Relaxed structures: In0.375Ga0.625Sb/In0.125Al0.875Sb on In0.125Al0.875Sb(001)

Each layer is strained to the substrate's lattice, and an alloy is one quasirandom cell.

A superlattice of the two layers (Al20Ga15In13Sb48), relaxed in r2SCAN:
96
Lattice="8.7823 0 0 0 8.7823 0 0 0 37.5895" pbc="T T T"
Ga 0.018 4.461 0.749
Ga 4.377 4.447 0.791
In 0.013 8.729 0.801
Ga 4.373 8.716 0.76
Sb 2.189 4.503 2.288
Sb 6.595 4.48 2.252
Sb 2.308 8.668 2.395
Sb 6.472 8.685 2.36
In 2.236 2.229 3.915
In 6.545 2.228 3.912
Ga 6.549 6.544 3.912
Ga 2.23 6.547 3.956
Sb 8.771 6.581 5.39
Sb 8.781 2.185 5.549
Sb 4.4 6.481 5.507
Sb 4.392 2.3 5.668
Ga 4.394 4.432 7.193
In 8.778 4.428 7.178
In 4.394 8.742 7.184
In 8.778 8.73 7.183
Sb 2.292 4.409 8.792
Sb 6.489 4.407 8.797
Sb 2.195 8.774 8.9
Sb 6.587 8.775 8.905
Ga 2.228 2.232 10.346
Ga 6.553 2.233 10.347
Ga 2.228 6.558 10.343
Ga 6.554 6.558 10.344
Sb 8.78 2.305 11.816
Sb 8.781 6.486 11.778
Sb 4.393 2.191 11.918
Sb 4.391 6.591 11.878
Ga 4.393 4.416 13.388
Ga 8.778 4.421 13.408
Ga 4.393 8.755 13.422
In 8.778 8.764 13.39
Sb 2.212 4.46 14.892
Sb 6.568 4.466 14.907
Sb 2.279 8.706 15
Sb 6.501 8.698 15.014
Ga 2.229 6.547 16.514
In 2.237 2.228 16.578
In 6.544 2.226 16.583
Ga 6.547 6.546 16.55
Sb 0.017 6.5 17.994
Sb 4.367 6.556 18.113
Sb 0.002 2.283 18.225
Sb 4.388 2.205 18.348
Al 0.022 4.459 19.716
In 0.024 8.714 19.71
Al 4.367 8.712 19.724
Al 4.371 4.447 19.765
Sb 6.6 4.514 21.225
Sb 2.185 4.424 21.312
Sb 6.506 8.664 21.286
Sb 2.276 8.756 21.373
Al 2.204 2.211 22.843
In 6.58 2.212 22.824
Al 2.204 6.576 22.899
Al 6.579 6.574 22.897
Sb 0.079 2.195 24.448
Sb 0 6.589 24.418
Sb 4.392 6.576 24.432
Sb 4.313 2.204 24.462
Al 0.012 4.397 25.959
Al 4.382 4.396 25.96
Al 0.011 8.777 25.96
Al 4.381 8.775 25.961
Sb 6.589 0.004 27.485
Sb 2.206 4.397 27.489
Sb 6.578 4.388 27.472
Sb 2.195 8.777 27.502
Al 2.209 2.204 29.015
Al 6.575 2.204 29.014
Al 2.208 6.58 29.012
Al 6.574 6.579 29.012
Sb 0.002 2.274 30.509
Sb 0.01 6.508 30.5
Sb 4.391 2.186 30.568
Sb 4.381 6.597 30.559
Al 0.019 4.395 32.111
Al 4.378 4.395 32.074
In 0.02 8.779 32.129
Al 4.375 8.779 32.117
Sb 6.572 4.457 33.578
Sb 2.22 4.377 33.654
Sb 6.499 8.716 33.698
Sb 2.286 0.019 33.773
Al 6.555 6.548 35.213
Al 2.226 6.554 35.211
Al 2.233 2.234 35.277
In 6.556 2.233 35.282
Sb 0 6.516 36.675
Sb 0.089 2.282 36.845
Sb 4.388 6.561 36.776
Sb 4.309 2.208 36.947
